Relaxed crystal structures

NiAuSn2Bi4 (R-3m), relaxed in r2SCAN+rVV10:
{"group": "R-3m", "cell": {"a": 4.457, "c": 36.699}, "sites": [["Ni", "3a", 0, 0, 0], ["Au", "3b", 0, 0, 0.5], ["Sn", "6c", 0, 0, 0.2003], ["Bi", "6c", 0, 0, 0.0815], ["Bi", "6c", 0, 0, 0.3624]]}

NiAuSn2Bi4 (Pmn21), relaxed in r2SCAN+rVV10:
{"group": "Pmn2_1", "cell": {"a": 4.24, "b": 8.804, "c": 11.216}, "sites": [["Ni", "2a", 0, 0.857, 0.513], ["Au", "2a", 0, 0.3473, 0.9743], ["Sn", "2a", 0, 0.0333, 0.8892], ["Sn", "2a", 0, 0.129, 0.1756], ["Bi", "2a", 0, 0.1461, 0.5855], ["Bi", "2a", 0, 0.5833, 0.6386], ["Bi", "2a", 0, 0.6951, 0.3013], ["Bi", "2a", 0, 0.6649, 0.9136]]}

NiAuSn2Bi4 (P3m1), relaxed in r2SCAN+rVV10:
{"group": "P3m1", "cell": {"a": 4.246, "c": 124.992}, "sites": [["Sn", "1b", "1/3", "2/3", 0], ["Ni", "1a", 0, 0, 0.0075], ["Sn", "1c", "2/3", "1/3", 0.0163], ["Au", "1a", 0, 0, 0.0284], ["Sn", "1b", "1/3", "2/3", 0.0404], ["Ni", "1a", 0, 0, 0.049], ["Sn", "1c", "2/3", "1/3", 0.0575], ["Au", "1a", 0, 0, 0.0695], ["Sn", "1b", "1/3", "2/3", 0.0815], ["Ni", "1a", 0, 0, 0.0901], ["Sn", "1c", "2/3", "1/3", 0.0987], ["Au", "1a", 0, 0, 0.1106], ["Sn", "1b", "1/3", "2/3", 0.1226], ["Ni", "1a", 0, 0, 0.1312], ["Sn", "1c", "2/3", "1/3", 0.1398], ["Au", "1a", 0, 0, 0.1517], ["Sn", "1b", "1/3", "2/3", 0.1637], ["Ni", "1a", 0, 0, 0.1723], ["Sn", "1c", "2/3", "1/3", 0.1809], ["Au", "1a", 0, 0, 0.1929], ["Sn", "1b", "1/3", "2/3", 0.2048], ["Ni", "1a", 0, 0, 0.2134], ["Sn", "1c", "2/3", "1/3", 0.222], ["Au", "1a", 0, 0, 0.234], ["Sn", "1b", "1/3", "2/3", 0.2459], ["Ni", "1a", 0, 0, 0.2546], ["Sn", "1c", "2/3", "1/3", 0.2631], ["Au", "1a", 0, 0, 0.2751], ["Sn", "1b", "1/3", "2/3", 0.2871], ["Ni", "1a", 0, 0, 0.2956], ["Sn", "1c", "2/3", "1/3", 0.3042], ["Au", "1a", 0, 0, 0.3162], ["Sn", "1b", "1/3", "2/3", 0.3282], ["Ni", "1a", 0, 0, 0.3367], ["Sn", "1c", "2/3", "1/3", 0.3454], ["Au", "1a", 0, 0, 0.3573], ["Bi", "1b", "1/3", "2/3", 0.3705], ["Bi", "1c", "2/3", "1/3", 0.3869], ["Bi", "1a", 0, 0, 0.4048], ["Bi", "1b", "1/3", "2/3", 0.4199], ["Bi", "1c", "2/3", "1/3", 0.4397], ["Bi", "1a", 0, 0, 0.4541], ["Bi", "1b", "1/3", "2/3", 0.4749], ["Bi", "1c", "2/3", "1/3", 0.489], ["Bi", "1a", 0, 0, 0.5103], ["Bi", "1b", "1/3", "2/3", 0.5243], ["Bi", "1c", "2/3", "1/3", 0.5459], ["Bi", "1a", 0, 0, 0.5599], ["Bi", "1b", "1/3", "2/3", 0.5816], ["Bi", "1c", "2/3", "1/3", 0.5955], ["Bi", "1a", 0, 0, 0.6171], ["Bi", "1b", "1/3", "2/3", 0.6311], ["Bi", "1c", "2/3", "1/3", 0.6527], ["Bi", "1a", 0, 0, 0.6667], ["Bi", "1b", "1/3", "2/3", 0.6883], ["Bi", "1c", "2/3", "1/3", 0.7022], ["Bi", "1a", 0, 0, 0.7239], ["Bi", "1b", "1/3", "2/3", 0.7378], ["Bi", "1c", "2/3", "1/3", 0.7595], ["Bi", "1a", 0, 0, 0.7734], ["Bi", "1b", "1/3", "2/3", 0.7952], ["Bi", "1c", "2/3", "1/3", 0.8091], ["Bi", "1a", 0, 0, 0.8308], ["Bi", "1b", "1/3", "2/3", 0.8448], ["Bi", "1c", "2/3", "1/3", 0.8661], ["Bi", "1a", 0, 0, 0.8802], ["Bi", "1b", "1/3", "2/3", 0.9007], ["Bi", "1c", "2/3", "1/3", 0.9153], ["Bi", "1a", 0, 0, 0.9343], ["Bi", "1b", "1/3", "2/3", 0.9498], ["Bi", "1c", "2/3", "1/3", 0.9672], ["Bi", "1a", 0, 0, 0.9838]]}

NiAuSn2Bi4 (C2/m), relaxed in r2SCAN+rVV10:
{"group": "C2/m", "cell": {"a": 198.966, "b": 4.28, "c": 5.195, "beta": 91.88}, "sites": [["Ni", "4i", 0.2588, 0, 0.0158], ["Au", "4i", 0.2588, 0, 0.5158], ["Sn", "4i", 0.2532, 0.5, 0.7957], ["Sn", "4i", 0.2645, 0.5, 0.2368], ["Ni", "4i", 0.2764, 0.5, 0.0474], ["Au", "4i", 0.2765, 0.5, 0.5476], ["Sn", "4i", 0.2708, 0, 0.8262], ["Sn", "4i", 0.282, 0, 0.2686], ["Ni", "4i", 0.294, 0, 0.0791], ["Au", "4i", 0.2941, 0, 0.5786], ["Sn", "4i", 0.2884, 0.5, 0.8586], ["Sn", "4i", 0.2997, 0.5, 0.2992], ["Ni", "4i", 0.3116, 0.5, 0.1104], ["Au", "4i", 0.3118, 0.5, 0.6119], ["Sn", "4i", 0.306, 0, 0.8884], ["Sn", "4i", 0.3173, 0, 0.3263], ["Ni", "4i", 0.3298, 0, 0.1611], ["Au", "4i", 0.3288, 0, 0.6664], ["Sn", "4i", 0.3237, 0.5, 0.9347], ["Sn", "4i", 0.3339, 0.5, 0.3946], ["Bi", "4i", 0.3436, 0, 1.0709], ["Bi", "4i", 0.3471, 0.5, 0.6753], ["Bi", "4i", 0.3617, 0, 0.1746], ["Bi", "4i", 0.363, 0.5, 0.5817], ["Bi", "4i", 0.3789, 0.5, 0.7198], ["Bi", "4i", 0.3776, 0, 0.1266], ["Bi", "4i", 0.3945, 0, 0.2548], ["Bi", "4i", 0.3949, 0.5, 0.6626], ["Bi", "4i", 0.4111, 0.5, 0.8002], ["Bi", "4i", 0.4104, 0, 0.2078], ["Bi", "4i", 0.4271, 0, 0.341], ["Bi", "4i", 0.427, 0.5, 0.7489], ["Bi", "4i", 0.4435, 0.5, 0.887], ["Bi", "4i", 0.443, 0, 0.2945], ["Bi", "4i", 0.4596, 0, 0.4306], ["Bi", "4i", 0.4593, 0.5, 0.8384], ["Bi", "4i", 0.4759, 0.5, 0.9773], ["Bi", "4i", 0.4755, 0, 0.3848], ["Bi", "4i", 0.4921, 0, 0.5229], ["Bi", "4i", 0.4917, 0.5, 0.9305]]}

NiAuSn2Bi4 (Aea2), relaxed in r2SCAN+rVV10:
{"group": "Aea2", "cell": {"a": 6.558, "b": 6.572, "c": 19.262}, "sites": [["Ni", "4a", 0, 0, 0.935], ["Au", "4a", 0, 0, 0.0766], ["Sn", "8b", 0.1586, 0.34, 0.0009], ["Bi", "8b", 0.3206, 0.1762, 0.8544], ["Bi", "8b", 0.2407, 0.2408, 0.1823]]}

NiAuSn2Bi4 (P3m1), no spin, relaxed in r2SCAN+rVV10:
{"group": "P3m1", "cell": {"a": 4.253, "c": 41.783}, "sites": [["Sn", "1b", "1/3", "2/3", 0], ["Ni", "1a", 0, 0, 0.0223], ["Sn", "1c", "2/3", "1/3", 0.0507], ["Au", "1a", 0, 0, 0.0851], ["Sn", "1b", "1/3", "2/3", 0.1212], ["Ni", "1a", 0, 0, 0.1467], ["Sn", "1c", "2/3", "1/3", 0.1724], ["Au", "1a", 0, 0, 0.2081], ["Sn", "1b", "1/3", "2/3", 0.2438], ["Ni", "1a", 0, 0, 0.2694], ["Sn", "1c", "2/3", "1/3", 0.296], ["Au", "1a", 0, 0, 0.3315], ["Bi", "1b", "1/3", "2/3", 0.3664], ["Bi", "1c", "2/3", "1/3", 0.425], ["Bi", "1a", 0, 0, 0.4675], ["Bi", "1b", "1/3", "2/3", 0.5307], ["Bi", "1c", "2/3", "1/3", 0.5725], ["Bi", "1a", 0, 0, 0.6371], ["Bi", "1b", "1/3", "2/3", 0.6786], ["Bi", "1c", "2/3", "1/3", 0.7436], ["Bi", "1a", 0, 0, 0.7852], ["Bi", "1b", "1/3", "2/3", 0.8498], ["Bi", "1c", "2/3", "1/3", 0.8918], ["Bi", "1a", 0, 0, 0.9572]]}

NiAuSn2Bi4 (P3m1), no spin, relaxed in r2SCAN+rVV10:
{"group": "P3m1", "cell": {"a": 4.256, "c": 125.74}, "sites": [["Sn", "1b", "1/3", "2/3", 0], ["Ni", "1a", 0, 0, 0.0073], ["Sn", "1c", "2/3", "1/3", 0.0168], ["Au", "1a", 0, 0, 0.0283], ["Sn", "1b", "1/3", "2/3", 0.0403], ["Ni", "1a", 0, 0, 0.0487], ["Sn", "1c", "2/3", "1/3", 0.0573], ["Au", "1a", 0, 0, 0.0691], ["Sn", "1b", "1/3", "2/3", 0.081], ["Ni", "1a", 0, 0, 0.0895], ["Sn", "1c", "2/3", "1/3", 0.098], ["Au", "1a", 0, 0, 0.1099], ["Sn", "1b", "1/3", "2/3", 0.1218], ["Ni", "1a", 0, 0, 0.1303], ["Sn", "1c", "2/3", "1/3", 0.1389], ["Au", "1a", 0, 0, 0.1508], ["Sn", "1b", "1/3", "2/3", 0.1626], ["Ni", "1a", 0, 0, 0.1712], ["Sn", "1c", "2/3", "1/3", 0.1797], ["Au", "1a", 0, 0, 0.1916], ["Sn", "1b", "1/3", "2/3", 0.2034], ["Ni", "1a", 0, 0, 0.212], ["Sn", "1c", "2/3", "1/3", 0.2205], ["Au", "1a", 0, 0, 0.2324], ["Sn", "1b", "1/3", "2/3", 0.2443], ["Ni", "1a", 0, 0, 0.2528], ["Sn", "1c", "2/3", "1/3", 0.2613], ["Au", "1a", 0, 0, 0.2732], ["Sn", "1b", "1/3", "2/3", 0.2851], ["Ni", "1a", 0, 0, 0.2936], ["Sn", "1c", "2/3", "1/3", 0.3021], ["Au", "1a", 0, 0, 0.314], ["Sn", "1b", "1/3", "2/3", 0.3259], ["Ni", "1a", 0, 0, 0.3344], ["Sn", "1c", "2/3", "1/3", 0.3432], ["Au", "1a", 0, 0, 0.355], ["Bi", "1b", "1/3", "2/3", 0.3666], ["Bi", "1c", "2/3", "1/3", 0.3861], ["Bi", "1a", 0, 0, 0.4002], ["Bi", "1b", "1/3", "2/3", 0.4211], ["Bi", "1c", "2/3", "1/3", 0.435], ["Bi", "1a", 0, 0, 0.4564], ["Bi", "1b", "1/3", "2/3", 0.4702], ["Bi", "1c", "2/3", "1/3", 0.4917], ["Bi", "1a", 0, 0, 0.5055], ["Bi", "1b", "1/3", "2/3", 0.527], ["Bi", "1c", "2/3", "1/3", 0.5408], ["Bi", "1a", 0, 0, 0.5622], ["Bi", "1b", "1/3", "2/3", 0.5761], ["Bi", "1c", "2/3", "1/3", 0.5975], ["Bi", "1a", 0, 0, 0.6113], ["Bi", "1b", "1/3", "2/3", 0.6327], ["Bi", "1c", "2/3", "1/3", 0.6465], ["Bi", "1a", 0, 0, 0.6679], ["Bi", "1b", "1/3", "2/3", 0.6817], ["Bi", "1c", "2/3", "1/3", 0.7031], ["Bi", "1a", 0, 0, 0.717], ["Bi", "1b", "1/3", "2/3", 0.7383], ["Bi", "1c", "2/3", "1/3", 0.7522], ["Bi", "1a", 0, 0, 0.7736], ["Bi", "1b", "1/3", "2/3", 0.7874], ["Bi", "1c", "2/3", "1/3", 0.8088], ["Bi", "1a", 0, 0, 0.8227], ["Bi", "1b", "1/3", "2/3", 0.8442], ["Bi", "1c", "2/3", "1/3", 0.858], ["Bi", "1a", 0, 0, 0.8795], ["Bi", "1b", "1/3", "2/3", 0.8933], ["Bi", "1c", "2/3", "1/3", 0.9148], ["Bi", "1a", 0, 0, 0.9287], ["Bi", "1b", "1/3", "2/3", 0.9501], ["Bi", "1c", "2/3", "1/3", 0.964], ["Bi", "1a", 0, 0, 0.9858]]}

NiAuSn2Bi4 (P3), relaxed in r2SCAN+rVV10:
{"group": "P3", "cell": {"a": 8.115, "c": 31.571}, "sites": [["Bi", "1a", 0, 0, 0], ["Bi", "3d", 0.4928, -0.001, 0.0004], ["Sn", "1c", "2/3", "1/3", 0.0598], ["Sn", "3d", 0.1716, 0.3327, 0.0598], ["Ni", "1a", 0, 0, 0.0919], ["Ni", "3d", 0.4954, 0, 0.0921], ["Sn", "1b", "1/3", "2/3", 0.1299], ["Sn", "3d", 0.333, 0.1679, 0.1299], ["Au", "1a", 0, 0, 0.1783], ["Au", "3d", 0.4995, 0.0001, 0.1782], ["Sn", "1c", "2/3", "1/3", 0.2276], ["Sn", "3d", 0.1676, 0.3336, 0.2274], ["Ni", "1a", 0, 0, 0.2623], ["Ni", "3d", 0.4973, -0.0007, 0.2625], ["Sn", "1b", "1/3", "2/3", 0.2998], ["Sn", "3d", 0.3329, 0.1708, 0.299], ["Au", "1a", 0, 0, 0.3471], ["Au", "3d", 0.4931, 0.0037, 0.3473], ["Bi", "1c", "2/3", "1/3", 0.4001], ["Bi", "3d", 0.1746, 0.3339, 0.3979], ["Bi", "3d", 0.3408, 0.0076, 0.4916], ["Bi", "3d", 0.6682, -0.0075, 0.5403], ["Bi", "1a", 0, 0, 0.6125], ["Bi", "1b", "1/3", "2/3", 0.6124], ["Bi", "1c", "2/3", "1/3", 0.6118], ["Bi", "3d", 0.336, 0.002, 0.661], ["Bi", "3d", 0.6683, 0.0004, 0.733], ["Bi", "1a", 0, 0, 0.7821], ["Bi", "1b", "1/3", "2/3", 0.7813], ["Bi", "1c", "2/3", "1/3", 0.7815], ["Bi", "3d", 0.3388, -0.0004, 0.8541], ["Bi", "3d", 0.6736, 0.0005, 0.9025]]}

NiAuSn2Bi4 (P21/m), relaxed in r2SCAN+rVV10:
{"group": "P2_1/m", "cell": {"a": 99.973, "b": 4.262, "c": 5.189, "beta": 94.16}, "sites": [["Ni", "2e", 0.0176, 0.25, 0.0294], ["Au", "2e", 0.0176, 0.25, 0.5294], ["Sn", "2e", 0.0063, 0.75, 0.8005], ["Sn", "2e", 0.0289, 0.75, 0.2579], ["Ni", "2e", 0.0529, 0.75, 0.0874], ["Au", "2e", 0.0528, 0.75, 0.5872], ["Sn", "2e", 0.0416, 0.25, 0.8585], ["Sn", "2e", 0.0642, 0.25, 0.3167], ["Ni", "2e", 0.0881, 0.25, 0.1445], ["Au", "2e", 0.0881, 0.25, 0.6444], ["Sn", "2e", 0.0768, 0.75, 0.9154], ["Sn", "2e", 0.0994, 0.75, 0.3742], ["Ni", "2e", 0.1232, 0.75, 0.2025], ["Au", "2e", 0.1236, 0.75, 0.7031], ["Sn", "2e", 0.112, 0.25, 0.9713], ["Sn", "2e", 0.1348, 0.25, 0.4285], ["Ni", "2e", 0.1586, 0.25, 0.2546], ["Au", "2e", 0.1582, 0.25, 0.7522], ["Sn", "2e", 0.1475, 0.75, 1.0395], ["Sn", "2e", 0.1713, 0.75, 0.484], ["Bi", "2e", 0.1831, 0.25, 1.0948], ["Bi", "2e", 0.2102, 0.25, 0.4959], ["Bi", "2e", 0.2093, 0.75, 0.9057], ["Bi", "2e", 0.2409, 0.75, 1.0171], ["Bi", "2e", 0.2418, 0.25, 0.4303], ["Bi", "2e", 0.2741, 0.25, 0.5549], ["Bi", "2e", 0.274, 0.75, 0.9626], ["Bi", "2e", 0.3059, 0.75, 0.086], ["Bi", "2e", 0.3064, 0.25, 0.4964], ["Bi", "2e", 0.3385, 0.25, 0.621], ["Bi", "2e", 0.3386, 0.75, 1.0303], ["Bi", "2e", 0.3706, 0.75, 0.1547], ["Bi", "2e", 0.371, 0.25, 0.5642], ["Bi", "2e", 0.403, 0.25, 0.6899], ["Bi", "2e", 0.4032, 0.75, 0.0991], ["Bi", "2e", 0.4352, 0.75, 0.2245], ["Bi", "2e", 0.4356, 0.25, 0.634], ["Bi", "2e", 0.4676, 0.25, 0.7602], ["Bi", "2e", 0.4678, 0.75, 0.1694], ["Bi", "2e", 0.4998, 0.75, 0.2953]]}

NiAuSn2Bi4 (P21/m), relaxed in r2SCAN+rVV10:
{"group": "P2_1/m", "cell": {"a": 5.31, "b": 4.29, "c": 37.391, "beta": 93}, "sites": [["Ni", "2e", 0.0094, 0.25, 0.0464], ["Ni", "2e", 0.9758, 0.25, 0.8592], ["Au", "2e", 0.4837, 0.25, 0.8635], ["Au", "2e", 0.5091, 0.25, 0.0461], ["Sn", "2e", 0.19, 0.25, 0.9247], ["Sn", "2e", 0.2277, 0.25, 0.1098], ["Sn", "2e", 0.7859, 0.25, 0.9829], ["Sn", "2e", 0.8026, 0.25, 0.1641], ["Bi", "2e", 0.0627, 0.25, 0.7093], ["Bi", "2e", 0.0708, 0.25, 0.3926], ["Bi", "2e", 0.3139, 0.25, 0.6304], ["Bi", "2e", 0.3163, 0.25, 0.3159], ["Bi", "2e", 0.5656, 0.25, 0.551], ["Bi", "2e", 0.5858, 0.25, 0.2361], ["Bi", "2e", 0.7966, 0.25, 0.7901], ["Bi", "2e", 0.8167, 0.25, 0.4727]]}
